Relaxed structures from a DFT study of Ir on Ru's site at the basal ⟨a⟩ edge dislocation in Ru (P63/mmc)

They can include metastable forms and reference structures, such as a clean host or a free molecule. Learned potentials proposed many of the starting structures, and made any amorphous part.

The defect in the dipole's cell (IrRu743), relaxed in PBEsol with the first 500 atoms held:
744
Lattice="41.8698 0 0 0.0729 25.5336 2.3305 0 0 9.3219" pbc="T T T"
Ru 9.901 5.577 0.554
Ru 4.471 1.298 0.74
Ru 15.733 1.311 0.733
Ru 7.262 1.406 0.698
Ru 10.095 1.443 0.69
Ru 12.938 1.419 0.696
Ru 4.173 5.471 0.749
Ru 16.022 5.474 0.738
Ru 7.103 5.578 0.681
Ru 13.245 5.621 0.669
Ru 21.319 1.009 0.784
Ru 40.768 1.008 0.784
Ru 1.676 1.15 0.764
Ru 18.534 1.159 0.763
Ru 26.981 4.971 0.786
Ru 35.134 4.976 0.785
Ru 24.264 5.072 0.781
Ru 37.849 5.077 0.781
Ru 21.541 5.201 0.775
Ru 40.57 5.202 0.775
Ru 1.43 5.335 0.768
Ru 18.815 5.339 0.767
Ru 8.628 3.496 1.405
Ru 11.547 3.532 1.365
Ru 0.19 3.17 1.537
Ru 20.036 3.173 1.536
Ru 2.963 3.311 1.514
Ru 17.249 3.324 1.504
Ru 5.788 3.47 1.456
Ru 14.428 3.473 1.461
Ru 31.063 7.032 1.546
Ru 25.691 7.139 1.548
Ru 28.376 7.061 1.546
Ru 33.751 7.065 1.547
Ru 36.436 7.144 1.549
Ru 23.187 11.537 1.545
Ru 38.963 11.541 1.546
Ru 22.799 3.031 1.552
Ru 39.3 3.033 1.553
Ru 23.013 7.254 1.551
Ru 39.115 7.257 1.551
Ru 20.35 7.39 1.56
Ru 41.782 7.389 1.557
Ru 2.553 7.53 1.575
Ru 17.712 7.539 1.58
Ru 5.15 7.698 1.622
Ru 15.136 7.723 1.636
Ru 20.576 11.691 1.563
Ru 41.578 11.687 1.561
Ru 2.316 11.837 1.58
Ru 17.971 11.848 1.583
Ru 4.92 11.984 1.602
Ru 15.368 11.998 1.605
Ru 7.533 12.089 1.621
Ru 10.146 12.115 1.636
Ru 12.755 12.094 1.623
Ru 20.738 16.004 1.55
Ru 41.43 16 1.55
Ru 2.19 16.139 1.56
Ru 18.112 16.15 1.561
Ru 4.835 16.262 1.568
Ru 7.493 16.35 1.574
Ru 15.468 16.273 1.569
Ru 10.153 16.38 1.577
Ru 12.812 16.356 1.575
Ru 7.663 7.888 1.708
Ru 12.62 7.874 1.74
Ru 10.159 7.818 1.769
Ru 11.422 5.6 2.842
Ru 8.68 5.588 2.918
Ru 8.665 1.425 3.028
Ru 11.523 1.447 3.008
Ru 14.332 1.374 3.049
Ru 5.598 5.536 3.048
Ru 0.287 1.079 3.105
Ru 19.927 1.083 3.104
Ru 3.072 1.224 3.084
Ru 17.135 1.235 3.081
Ru 5.876 1.366 3.051
Ru 28.34 4.937 3.118
Ru 33.775 4.941 3.117
Ru 25.622 5.018 3.114
Ru 36.492 5.023 3.114
Ru 22.904 5.135 3.109
Ru 39.209 5.138 3.109
Ru 0.062 5.268 3.103
Ru 20.179 5.269 3.102
Ru 2.804 5.402 3.094
Ru 17.424 5.408 3.087
Ru 14.637 5.551 3.055
Ru 28.409 9.181 3.082
Ru 31.069 9.156 3.08
Ru 33.728 9.185 3.083
Ru 25.753 9.265 3.088
Ru 36.386 9.271 3.089
Ru 23.11 9.389 3.096
Ru 39.031 9.393 3.096
Ru 20.483 9.535 3.108
Ru 41.662 9.532 3.106
Ru 2.405 9.682 3.123
Ru 17.877 9.694 3.126
Ru 20.646 13.848 3.094
Ru 41.514 13.845 3.095
Ru 2.259 13.991 3.11
Ru 18.035 14.002 3.112
Ru 4.883 14.128 3.126
Ru 15.413 14.139 3.127
Ru 7.516 14.218 3.138
Ru 12.781 14.225 3.141
Ru 10.149 14.255 3.145
Ru 2.106 18.274 3.105
Ru 18.208 18.285 3.106
Ru 4.784 18.389 3.108
Ru 15.529 18.399 3.109
Ru 7.47 18.469 3.11
Ru 10.157 18.503 3.111
Ru 12.845 18.476 3.11
Ru 1.918 22.499 3.104
Ru 18.419 22.509 3.104
Ru 4.67 22.621 3.091
Ru 15.664 22.633 3.09
Ru 7.418 22.709 3.08
Ru 10.166 22.745 3.076
Ru 12.916 22.717 3.08
Ru 4.992 9.849 3.151
Ru 15.295 9.866 3.158
Ru 7.577 9.971 3.202
Ru 10.145 9.992 3.228
Ru 12.716 9.982 3.209
Ru 10.095 3.496 3.707
Ru 12.965 3.523 3.729
Ru 4.374 3.387 3.818
Ru 15.847 3.402 3.819
Ru 7.219 3.535 3.766
Ru 6.004 24.78 3.836
Ru 14.339 24.794 3.835
Ru 8.776 24.852 3.818
Ru 11.563 24.857 3.816
Ru 24.178 2.965 3.89
Ru 37.924 2.969 3.89
Ru 21.42 3.101 3.875
Ru 40.679 3.101 3.876
Ru 1.574 3.241 3.858
Ru 18.645 3.248 3.851
Ru 29.719 7.038 3.877
Ru 32.407 7.041 3.877
Ru 27.032 7.095 3.877
Ru 35.094 7.098 3.878
Ru 24.351 7.192 3.88
Ru 37.776 7.198 3.88
Ru 21.679 7.32 3.885
Ru 40.451 7.322 3.884
Ru 1.236 7.458 3.894
Ru 19.028 7.463 3.896
Ru 3.858 7.61 3.922
Ru 16.419 7.627 3.931
Ru 24.496 11.463 3.868
Ru 37.652 11.47 3.869
Ru 21.881 11.614 3.884
Ru 40.271 11.614 3.884
Ru 1.012 11.762 3.901
Ru 19.273 11.769 3.903
Ru 3.618 11.914 3.922
Ru 16.671 11.926 3.925
Ru 6.225 12.043 3.942
Ru 14.065 12.057 3.946
Ru 0.873 16.07 3.886
Ru 19.427 16.079 3.886
Ru 3.511 16.205 3.895
Ru 16.792 16.215 3.895
Ru 6.163 16.311 3.901
Ru 14.141 16.321 3.902
Ru 8.823 16.374 3.906
Ru 11.482 16.376 3.906
Ru 0.649 20.329 3.881
Ru 19.677 20.339 3.882
Ru 3.369 20.455 3.876
Ru 16.955 20.466 3.876
Ru 6.086 20.557 3.871
Ru 8.803 20.618 3.868
Ru 11.521 20.618 3.868
Ru 14.239 20.567 3.871
Ru 0.451 24.524 3.873
Ru 19.899 24.53 3.872
Ru 3.228 24.663 3.855
Ru 17.116 24.674 3.852
Ru 6.408 7.809 3.983
Ru 13.884 7.835 4.021
Ru 8.841 12.116 3.961
Ru 11.449 12.112 3.962
Ru 8.9 7.882 4.086
Ru 11.399 7.853 4.086
Ru 10.269 5.571 5.209
Ru 13.051 5.58 5.301
Ru 21.319 1.009 5.445
Ru 40.768 1.008 5.445
Ru 1.677 1.151 5.426
Ru 18.533 1.158 5.423
Ru 4.471 1.296 5.399
Ru 15.732 1.314 5.398
Ru 7.263 1.408 5.362
Ru 10.099 1.441 5.35
Ru 12.938 1.415 5.354
Ru 26.981 4.971 5.446
Ru 35.133 4.976 5.447
Ru 24.264 5.072 5.442
Ru 37.85 5.078 5.442
Ru 21.542 5.2 5.436
Ru 40.57 5.203 5.437
Ru 1.424 5.335 5.429
Ru 18.805 5.34 5.428
Ru 4.2 5.466 5.408
Ru 16.055 5.485 5.403
Ru 6.974 5.611 5.356
Ru 27.08 9.217 5.416
Ru 29.738 9.161 5.411
Ru 32.398 9.161 5.412
Ru 35.058 9.222 5.416
Ru 24.429 9.324 5.422
Ru 37.711 9.328 5.423
Ru 21.794 9.461 5.431
Ru 40.349 9.462 5.431
Ru 1.101 9.605 5.444
Ru 19.177 9.613 5.447
Ru 21.949 13.77 5.415
Ru 40.21 13.77 5.416
Ru 0.951 13.918 5.433
Ru 19.341 13.926 5.434
Ru 3.57 14.062 5.449
Ru 0.77 18.21 5.434
Ru 19.542 18.219 5.433
Ru 3.444 18.335 5.437
Ru 16.87 18.346 5.438
Ru 6.126 18.435 5.439
Ru 14.188 18.442 5.44
Ru 8.813 18.493 5.441
Ru 11.502 18.498 5.441
Ru 0.54 22.431 5.442
Ru 19.799 22.439 5.442
Ru 3.295 22.563 5.428
Ru 17.041 22.574 5.428
Ru 6.044 22.671 5.416
Ru 8.793 22.734 5.408
Ru 11.54 22.739 5.406
Ru 14.29 22.681 5.415
Ru 3.703 9.761 5.466
Ru 16.585 9.782 5.469
Ru 6.28 9.925 5.505
Ru 14.003 9.938 5.516
Ru 16.725 14.076 5.45
Ru 6.198 14.183 5.463
Ru 8.833 14.246 5.474
Ru 14.098 14.19 5.466
Ru 11.465 14.251 5.474
Ru 8.864 9.995 5.552
Ru 11.425 9.997 5.553
Ru 8.654 3.524 6.037
Ru 5.778 3.46 6.131
Ru 11.563 3.492 6.06
Ru 14.411 3.491 6.104
Ru 10.173 24.868 6.145
Ru 22.8 3.03 6.213
Ru 39.301 3.033 6.214
Ru 0.189 3.17 6.199
Ru 20.034 3.174 6.195
Ru 2.968 3.313 6.171
Ru 17.253 3.323 6.17
Ru 31.063 7.032 6.207
Ru 25.691 7.139 6.209
Ru 28.375 7.061 6.207
Ru 33.75 7.065 6.208
Ru 36.436 7.144 6.209
Ru 23.013 7.254 6.212
Ru 39.115 7.258 6.212
Ru 20.35 7.39 6.219
Ru 41.782 7.389 6.219
Ru 2.556 7.528 6.234
Ru 17.717 7.541 6.242
Ru 23.187 11.538 6.206
Ru 38.963 11.541 6.207
Ru 20.576 11.691 6.224
Ru 41.578 11.687 6.222
Ru 2.316 11.837 6.241
Ru 17.971 11.849 6.244
Ru 20.739 16.005 6.21
Ru 41.43 15.999 6.211
Ru 2.19 16.139 6.221
Ru 18.112 16.15 6.222
Ru 4.835 16.262 6.229
Ru 7.493 16.349 6.235
Ru 15.468 16.273 6.23
Ru 10.152 16.38 6.238
Ru 12.812 16.356 6.235
Ru 2.01 20.394 6.209
Ru 18.316 20.404 6.209
Ru 4.727 20.509 6.204
Ru 15.597 20.52 6.204
Ru 7.445 20.594 6.2
Ru 10.162 20.626 6.198
Ru 12.879 20.6 6.2
Ru 21.291 24.456 6.213
Ru 40.931 24.453 6.213
Ru 1.84 24.595 6.194
Ru 18.507 24.604 6.193
Ru 4.617 24.726 6.174
Ru 15.727 24.736 6.174
Ru 7.388 24.823 6.159
Ru 12.949 24.831 6.153
Ru 5.148 7.696 6.282
Ru 15.139 7.734 6.302
Ru 4.92 11.984 6.263
Ru 15.369 11.998 6.266
Ru 7.533 12.088 6.28
Ru 10.145 12.115 6.297
Ru 12.755 12.094 6.286
Ru 10.139 7.82 6.431
Ru 7.669 7.877 6.381
Ru 12.633 7.89 6.387
Ru 8.727 5.606 7.514
Ru 11.46 5.591 7.553
Ru 3.073 1.223 7.745
Ru 17.135 1.237 7.741
Ru 5.872 1.363 7.715
Ru 8.673 1.441 7.674
Ru 11.529 1.432 7.689
Ru 14.325 1.382 7.705
Ru 5.578 5.539 7.727
Ru 14.614 5.551 7.693
Ru 28.409 9.181 7.743
Ru 31.068 9.156 7.74
Ru 33.728 9.184 7.744
Ru 25.753 9.266 7.749
Ru 7.418 22.709 7.742
Ru 10.167 22.744 7.737
Ru 12.915 22.716 7.74
Ru 0.286 1.079 7.766
Ru 19.926 1.083 7.765
Ru 28.34 4.937 7.779
Ru 33.775 4.941 7.779
Ru 25.622 5.018 7.775
Ru 36.492 5.023 7.775
Ru 22.904 5.135 7.77
Ru 39.209 5.138 7.77
Ru 0.06 5.268 7.764
Ru 20.178 5.269 7.763
Ru 2.807 5.401 7.752
Ru 17.427 5.41 7.752
Ru 36.386 9.271 7.75
Ru 23.109 9.389 7.757
Ru 39.031 9.393 7.757
Ru 20.483 9.535 7.768
Ru 41.662 9.532 7.768
Ru 2.405 9.682 7.783
Ru 17.878 9.694 7.788
Ru 4.992 9.846 7.812
Ru 15.296 9.871 7.82
Ru 20.646 13.849 7.755
Ru 41.515 13.844 7.756
Ru 2.259 13.991 7.771
Ru 18.035 14.002 7.772
Ru 4.883 14.127 7.786
Ru 15.413 14.14 7.789
Ru 7.516 14.219 7.8
Ru 12.781 14.225 7.801
Ru 10.149 14.255 7.806
Ru 2.105 18.275 7.767
Ru 18.207 18.285 7.767
Ru 4.785 18.389 7.769
Ru 15.53 18.399 7.77
Ru 7.469 18.47 7.771
Ru 10.158 18.503 7.772
Ru 12.845 18.476 7.771
Ru 1.919 22.499 7.765
Ru 18.419 22.508 7.765
Ru 4.671 22.622 7.751
Ru 15.664 22.633 7.752
Ru 7.572 9.978 7.861
Ru 10.147 9.992 7.889
Ru 12.711 9.979 7.872
Ru 7.233 3.523 8.403
Ru 10.09 3.501 8.373
Ru 12.978 3.547 8.415
Ru 21.419 3.101 8.536
Ru 40.678 3.101 8.538
Ru 1.576 3.241 8.517
Ru 18.647 3.249 8.515
Ru 4.365 3.387 8.488
Ru 15.836 3.402 8.469
Ru 29.719 7.039 8.538
Ru 32.407 7.04 8.538
Ru 27.032 7.094 8.539
Ru 35.094 7.1 8.539
Ru 24.351 7.193 8.541
Ru 37.776 7.197 8.541
Ru 21.679 7.32 8.545
Ru 40.451 7.322 8.545
Ru 24.496 11.464 8.529
Ru 37.652 11.469 8.53
Ru 21.881 11.613 8.545
Ru 40.271 11.614 8.545
Ru 0.873 16.071 8.547
Ru 19.428 16.078 8.547
Ru 0.649 20.33 8.542
Ru 19.678 20.338 8.543
Ru 3.37 20.455 8.537
Ru 16.956 20.466 8.537
Ru 6.086 20.557 8.532
Ru 8.803 20.615 8.529
Ru 11.521 20.622 8.529
Ru 14.238 20.566 8.532
Ru 0.45 24.524 8.534
Ru 19.899 24.531 8.533
Ru 3.229 24.663 8.515
Ru 17.116 24.675 8.513
Ru 6.003 24.781 8.498
Ru 8.778 24.85 8.479
Ru 14.338 24.793 8.495
Ru 11.565 24.858 8.479
Ru 24.178 2.964 8.551
Ru 37.923 2.969 8.551
Ru 1.237 7.458 8.554
Ru 19.03 7.463 8.559
Ru 3.858 7.607 8.583
Ru 16.42 7.631 8.595
Ru 1.012 11.762 8.562
Ru 19.273 11.769 8.564
Ru 3.618 11.912 8.583
Ru 16.671 11.928 8.587
Ru 6.224 12.047 8.604
Ru 8.841 12.112 8.62
Ru 11.449 12.118 8.625
Ru 14.064 12.053 8.607
Ru 3.511 16.204 8.556
Ru 16.792 16.216 8.557
Ru 6.163 16.312 8.562
Ru 14.141 16.32 8.564
Ru 8.823 16.373 8.567
Ru 11.483 16.377 8.567
Ru 6.411 7.811 8.66
Ru 13.888 7.837 8.66
Ru 8.905 7.877 8.739
Ru 11.405 7.865 8.753
Ru 27.08 9.218 10.076
Ru 29.738 9.159 10.072
Ru 32.398 9.162 10.073
Ru 35.058 9.221 10.077
Ru 24.429 9.323 10.083
Ru 37.71 9.328 10.084
Ru 21.794 9.461 10.093
Ru 40.349 9.461 10.092
Ru 1.102 9.605 10.105
Ru 19.177 9.613 10.107
Ru 3.701 9.763 10.126
Ru 16.581 9.779 10.133
Ru 21.949 13.771 10.076
Ru 40.21 13.77 10.077
Ru 0.951 13.918 10.094
Ru 19.341 13.926 10.095
Ru 3.57 14.063 10.11
Ru 16.725 14.075 10.112
Ru 6.198 14.181 10.124
Ru 8.833 14.248 10.134
Ru 11.465 14.249 10.136
Ru 14.098 14.192 10.126
Ru 0.77 18.21 10.094
Ru 19.542 18.219 10.095
Ru 3.444 18.335 10.098
Ru 16.87 18.346 10.099
Ru 6.126 18.434 10.101
Ru 14.188 18.444 10.101
Ru 8.813 18.495 10.102
Ru 11.502 18.497 10.102
Ru 0.54 22.431 10.102
Ru 19.8 22.439 10.104
Ru 3.295 22.563 10.089
Ru 17.041 22.575 10.089
Ru 6.044 22.671 10.077
Ru 8.793 22.735 10.068
Ru 11.541 22.739 10.069
Ru 14.289 22.68 10.076
Ru 6.283 9.923 10.167
Ru 14.004 9.938 10.177
Ru 8.863 10.001 10.21
Ru 11.424 9.991 10.218
Ru 4.617 24.724 10.837
Ru 15.725 24.739 10.833
Ru 7.392 24.823 10.816
Ru 12.953 24.833 10.817
Ru 10.167 24.869 10.807
Ru 2.01 20.394 10.87
Ru 18.316 20.404 10.87
Ru 4.728 20.509 10.865
Ru 15.597 20.52 10.865
Ru 7.445 20.593 10.861
Ru 10.162 20.626 10.859
Ru 12.88 20.6 10.861
Ru 21.292 24.456 10.874
Ru 40.932 24.453 10.874
Ru 1.84 24.595 10.855
Ru 18.506 24.604 10.854
Ru 26.881 0.746 0.822
Ru 29.654 0.672 0.833
Ru 32.441 0.676 0.833
Ru 35.213 0.751 0.82
Ru 24.101 0.867 0.802
Ru 37.99 0.871 0.801
Ru 29.698 4.914 0.788
Ru 32.416 4.918 0.788
Ru 31.076 15.532 1.43
Ru 28.439 11.307 1.518
Ru 31.072 11.278 1.512
Ru 33.706 11.31 1.519
Ru 25.808 11.399 1.53
Ru 36.339 11.406 1.532
Ru 28.51 15.556 1.454
Ru 33.651 15.554 1.463
Ru 25.929 15.673 1.501
Ru 36.226 15.691 1.506
Ru 23.345 15.847 1.533
Ru 38.817 15.851 1.536
Ru 28.305 2.82 1.576
Ru 31.052 2.787 1.577
Ru 33.799 2.824 1.574
Ru 25.554 2.906 1.565
Ru 36.547 2.911 1.565
Ru 31.083 17.648 2.898
Ru 28.465 13.442 3.036
Ru 31.077 13.408 3.024
Ru 33.69 13.445 3.039
Ru 28.59 17.643 2.955
Ru 33.556 17.659 2.958
Ru 26.085 17.804 3.02
Ru 36.075 17.835 3.035
Ru 25.49 0.804 3.141
Ru 36.601 0.807 3.141
Ru 22.71 0.937 3.124
Ru 39.379 0.938 3.123
Ru 31.057 4.907 3.119
Ru 25.852 13.538 3.053
Ru 36.302 13.547 3.055
Ru 23.25 13.692 3.075
Ru 38.906 13.696 3.077
Ru 23.505 18.001 3.079
Ru 38.667 18.005 3.085
Ru 20.871 18.148 3.1
Ru 41.309 18.142 3.1
Ru 23.96 22.216 3.145
Ru 38.255 22.219 3.144
Ru 21.183 22.366 3.122
Ru 41.03 22.363 3.119
Ru 28.271 0.703 3.161
Ru 31.045 0.663 3.166
Ru 33.829 0.708 3.155
Ru 29.644 22.02 3.234
Ru 26.803 22.064 3.215
Ru 35.44 22.083 3.19
Ru 32.578 21.972 3.258
Ru 29.756 11.284 3.845
Ru 32.389 11.288 3.846
Ru 29.797 15.532 3.771
Ru 32.36 15.534 3.772
Ru 27.217 15.595 3.81
Ru 34.943 15.604 3.817
Ru 29.679 2.796 3.909
Ru 32.425 2.798 3.907
Ru 26.93 2.857 3.901
Ru 35.173 2.862 3.9
Ru 27.123 11.347 3.853
Ru 35.023 11.35 3.856
Ru 24.637 15.76 3.851
Ru 37.52 15.772 3.853
Ru 22.045 15.927 3.873
Ru 40.12 15.926 3.875
Ru 25.167 20.056 3.907
Ru 37.022 20.068 3.904
Ru 22.41 20.2 3.891
Ru 39.798 20.197 3.89
Ru 25.481 24.23 3.917
Ru 36.75 24.239 3.917
Ru 22.684 24.382 3.894
Ru 39.542 24.382 3.892
Ru 34.254 19.924 3.981
Ru 28.135 19.959 4.016
Ru 28.287 24.114 3.959
Ru 31.119 24.09 3.95
Ru 33.945 24.112 3.951
Ir 30.963 19.931 4.089
Ru 32.326 17.648 5.238
Ru 29.83 17.662 5.244
Ru 27.342 17.706 5.302
Ru 34.818 17.721 5.336
Ru 29.699 4.916 5.449
Ru 32.416 4.915 5.449
Ru 29.772 13.421 5.36
Ru 32.382 13.418 5.36
Ru 27.157 13.479 5.376
Ru 34.997 13.489 5.379
Ru 24.551 13.614 5.395
Ru 37.605 13.618 5.396
Ru 24.805 17.916 5.39
Ru 37.366 17.923 5.396
Ru 22.194 18.077 5.424
Ru 39.985 18.075 5.425
Ru 26.878 0.746 5.479
Ru 29.661 0.677 5.498
Ru 32.436 0.678 5.495
Ru 35.216 0.754 5.477
Ru 24.102 0.866 5.464
Ru 37.99 0.87 5.463
Ru 25.362 22.142 5.492
Ru 36.853 22.149 5.494
Ru 22.571 22.291 5.466
Ru 39.645 22.291 5.46
Ru 28.241 22.013 5.587
Ru 31.114 22.042 5.585
Ru 34.003 21.996 5.555
Ru 31.079 15.537 6.098
Ru 28.506 15.553 6.116
Ru 33.647 15.561 6.121
Ru 28.304 2.819 6.236
Ru 31.053 2.788 6.241
Ru 33.799 2.824 6.236
Ru 25.555 2.906 6.227
Ru 36.548 2.912 6.226
Ru 28.44 11.311 6.178
Ru 31.072 11.277 6.175
Ru 33.706 11.315 6.18
Ru 25.808 11.399 6.192
Ru 36.339 11.404 6.193
Ru 25.926 15.674 6.165
Ru 36.233 15.682 6.17
Ru 23.346 15.846 6.194
Ru 38.817 15.851 6.196
Ru 23.794 20.132 6.229
Ru 38.413 20.131 6.224
Ru 21.037 20.27 6.216
Ru 41.16 20.264 6.216
Ru 24.081 24.307 6.236
Ru 38.148 24.311 6.234
Ru 26.544 19.982 6.26
Ru 35.659 19.988 6.267
Ru 29.699 24.086 6.305
Ru 32.544 24.104 6.282
Ru 26.882 24.165 6.263
Ru 35.346 24.167 6.261
Ru 32.491 19.95 6.39
Ru 29.775 19.938 6.461
Ru 33.562 17.648 7.608
Ru 28.603 17.661 7.583
Ru 31.064 17.699 7.569
Ru 28.465 13.44 7.697
Ru 31.076 13.418 7.687
Ru 33.689 13.442 7.699
Ru 25.853 13.543 7.716
Ru 36.301 13.551 7.718
Ru 23.251 13.691 7.736
Ru 38.906 13.694 7.738
Ru 26.088 17.819 7.695
Ru 36.074 17.834 7.705
Ru 23.509 18.001 7.741
Ru 38.668 18.001 7.744
Ru 28.266 0.702 7.818
Ru 31.051 0.663 7.829
Ru 33.824 0.707 7.82
Ru 25.491 0.802 7.804
Ru 36.603 0.81 7.8
Ru 22.71 0.937 7.785
Ru 39.379 0.938 7.784
Ru 31.057 4.91 7.78
Ru 20.871 18.148 7.759
Ru 41.309 18.143 7.761
Ru 26.776 22.068 7.844
Ru 35.438 22.064 7.85
Ru 23.967 22.216 7.813
Ru 38.255 22.222 7.804
Ru 21.18 22.366 7.781
Ru 41.029 22.361 7.781
Ru 29.676 22.001 7.946
Ru 32.579 22.039 7.906
Ru 29.794 15.539 8.43
Ru 32.362 15.534 8.437
Ru 27.123 11.347 8.515
Ru 29.756 11.285 8.505
Ru 32.388 11.286 8.506
Ru 35.024 11.353 8.516
Ru 27.218 15.604 8.471
Ru 34.937 15.615 8.479
Ru 24.641 15.762 8.511
Ru 37.521 15.77 8.516
Ru 22.045 15.927 8.534
Ru 40.12 15.926 8.535
Ru 39.789 20.197 8.549
Ru 29.678 2.795 8.568
Ru 32.425 2.798 8.569
Ru 26.93 2.857 8.562
Ru 35.173 2.862 8.562
Ru 27.976 19.931 8.635
Ru 34.095 19.973 8.625
Ru 25.192 20.065 8.579
Ru 37.05 20.062 8.572
Ru 22.403 20.2 8.551
Ru 28.281 24.123 8.607
Ru 31.12 24.071 8.641
Ru 33.955 24.134 8.606
Ru 25.481 24.232 8.582
Ru 36.749 24.237 8.575
Ru 22.683 24.381 8.554
Ru 39.542 24.383 8.553
Ru 31.313 19.943 8.755
Ru 29.845 17.669 9.894
Ru 32.296 17.662 9.911
Ru 29.772 13.415 10.018
Ru 32.382 13.42 10.022
Ru 27.158 13.482 10.036
Ru 34.997 13.485 10.038
Ru 27.343 17.709 9.987
Ru 34.805 17.734 9.986
Ru 24.809 17.916 10.05
Ru 24.551 13.613 10.055
Ru 37.603 13.622 10.058
Ru 37.359 17.93 10.06
Ru 22.192 18.076 10.082
Ru 39.984 18.073 10.086
Ru 22.567 22.293 10.122
Ru 39.646 22.293 10.121
Ru 28.205 22.021 10.199
Ru 34.018 22.041 10.211
Ru 25.376 22.137 10.17
Ru 36.856 22.145 10.153
Ru 31.124 21.974 10.283
Ru 26.637 20.004 10.946
Ru 35.606 20.009 10.913
Ru 23.773 20.129 10.888
Ru 38.429 20.131 10.889
Ru 21.042 20.269 10.877
Ru 41.158 20.263 10.876
Ru 29.692 24.093 10.944
Ru 26.884 24.164 10.931
Ru 35.353 24.178 10.923
Ru 24.079 24.304 10.896
Ru 38.148 24.31 10.893
Ru 29.428 19.921 11.044
Ru 32.806 19.913 11.04
Ru 32.539 24.08 10.96
